Relaxed structures: LaCuCdAs2

In LaCuCdAs2, every Cu atom was replaced by Li or Au. Each began in the structure of LaCuCdAs2, and the atoms and the lattice relaxed within its symmetry.

LaCuCdAs2 (P3m1), relaxed in PBEsol (our DFT code):
{"group": "P3m1", "cell": {"a": 4.254, "c": 7.115}, "sites": [["As", "1b", "1/3", "2/3", 0.7489], ["As", "1c", "2/3", "1/3", 0.243], ["Cd", "1c", "2/3", "1/3", 0.6092], ["Cu", "1b", "1/3", "2/3", 0.3068], ["La", "1a", 0, 0, 0.9992]]}

LaCuCdAs2 (P3m1), relaxed in LDA (GPAW):
{"group": "P3m1", "cell": {"a": 4.218, "c": 7.013}, "sites": [["As", "1b", "1/3", "2/3", 0.7444], ["As", "1c", "2/3", "1/3", 0.2426], ["Cd", "1c", "2/3", "1/3", 0.6096], ["Cu", "1b", "1/3", "2/3", 0.3121], ["La", "1a", 0, 0, 0.9985]]}

LaCuCdAs2 (P3m1), relaxed in vdW-DF2 (VASP):
{"group": "P3m1", "cell": {"a": 4.466, "c": 7.666}, "sites": [["As", "1b", "1/3", "2/3", 0.7695], ["As", "1c", "2/3", "1/3", 0.253], ["Cd", "1c", "2/3", "1/3", 0.6127], ["Cu", "1b", "1/3", "2/3", 0.2706], ["La", "1a", 0, 0, 0.0014]]}

LaCuCdAs2 (P3m1), relaxed in HSE06 (our DFT code):
{"group": "P3m1", "cell": {"a": 4.311, "c": 7.24}, "sites": [["As", "1b", "1/3", "2/3", 0.7519], ["As", "1c", "2/3", "1/3", 0.2426], ["Cd", "1c", "2/3", "1/3", 0.6076], ["Cu", "1b", "1/3", "2/3", 0.3052], ["La", "1a", 0, 0, 0.9998]]}

LaCuCdAs2 (P3m1), relaxed in r2SCAN0 (VASP):
{"group": "P3m1", "cell": {"a": 4.296, "c": 7.228}, "sites": [["As", "1b", "1/3", "2/3", 0.7515], ["As", "1c", "2/3", "1/3", 0.2439], ["Cd", "1c", "2/3", "1/3", 0.6074], ["Cu", "1b", "1/3", "2/3", 0.3043], ["La", "1a", 0, 0, 0.9999]]}

LaLiCdAs2 (P3m1), relaxed in r2SCAN (our DFT code):
{"group": "P3m1", "cell": {"a": 4.41, "c": 7.139}, "sites": [["As", "1b", "1/3", "2/3", 0.7397], ["As", "1c", "2/3", "1/3", 0.2255], ["Cd", "1c", "2/3", "1/3", 0.599], ["La", "1a", 0, 0, 0.9919], ["Li", "1b", "1/3", "2/3", 0.3511]]}

LaLiCdAs2 (P3m1), relaxed in PBEsol (our DFT code):
{"group": "P3m1", "cell": {"a": 4.367, "c": 7.024}, "sites": [["As", "1b", "1/3", "2/3", 0.7423], ["As", "1c", "2/3", "1/3", 0.2241], ["Cd", "1c", "2/3", "1/3", 0.6011], ["La", "1a", 0, 0, 0.99], ["Li", "1b", "1/3", "2/3", 0.3496]]}

LaLiCdAs2 (P3m1), relaxed in LDA (GPAW):
{"group": "P3m1", "cell": {"a": 4.325, "c": 6.951}, "sites": [["As", "1b", "1/3", "2/3", 0.7408], ["As", "1c", "2/3", "1/3", 0.2251], ["Cd", "1c", "2/3", "1/3", 0.6018], ["La", "1a", 0, 0, 0.9892], ["Li", "1b", "1/3", "2/3", 0.3501]]}

LaLiCdAs2 (P3m1), relaxed in vdW-DF2 (VASP):
{"group": "P3m1", "cell": {"a": 4.549, "c": 7.387}, "sites": [["As", "1b", "1/3", "2/3", 0.7448], ["As", "1c", "2/3", "1/3", 0.2224], ["Cd", "1c", "2/3", "1/3", 0.5965], ["La", "1a", 0, 0, 0.9925], ["Li", "1b", "1/3", "2/3", 0.3508]]}

LaLiCdAs2 (P3m1), relaxed in r2SCAN0 (VASP):
{"group": "P3m1", "cell": {"a": 4.395, "c": 7.113}, "sites": [["As", "1b", "1/3", "2/3", 0.7393], ["As", "1c", "2/3", "1/3", 0.2257], ["Cd", "1c", "2/3", "1/3", 0.5988], ["La", "1a", 0, 0, 0.9925], ["Li", "1b", "1/3", "2/3", 0.3507]]}

LaAuCdAs2 (P3m1), relaxed in PBEsol (our DFT code):
{"group": "P3m1", "cell": {"a": 4.378, "c": 7.055}, "sites": [["As", "1b", "1/3", "2/3", 0.75], ["As", "1c", "2/3", "1/3", 0.2346], ["Au", "1b", "1/3", "2/3", 0.3102], ["Cd", "1c", "2/3", "1/3", 0.6138], ["La", "1a", 0, 0, 0.9986]]}

LaAuCdAs2 (P3m1), relaxed in LDA (GPAW):
{"group": "P3m1", "cell": {"a": 4.345, "c": 6.95}, "sites": [["As", "1b", "1/3", "2/3", 0.7461], ["As", "1c", "2/3", "1/3", 0.232], ["Au", "1b", "1/3", "2/3", 0.3175], ["Cd", "1c", "2/3", "1/3", 0.6137], ["La", "1a", 0, 0, 0.9978]]}

LaAuCdAs2 (P3m1), relaxed in vdW-DF2 (VASP):
{"group": "P3m1", "cell": {"a": 4.627, "c": 7.723}, "sites": [["As", "1b", "1/3", "2/3", 0.7735], ["As", "1c", "2/3", "1/3", 0.2623], ["Au", "1b", "1/3", "2/3", 0.253], ["Cd", "1c", "2/3", "1/3", 0.6211], ["La", "1a", 0, 0, 0.9972]]}

LaAuCdAs2 (P3m1), relaxed in HSE06 (our DFT code):
{"group": "P3m1", "cell": {"a": 4.414, "c": 7.246}, "sites": [["As", "1b", "1/3", "2/3", 0.7552], ["As", "1c", "2/3", "1/3", 0.2397], ["Au", "1b", "1/3", "2/3", 0.2992], ["Cd", "1c", "2/3", "1/3", 0.6132], ["La", "1a", 0, 0, 0.9998]]}
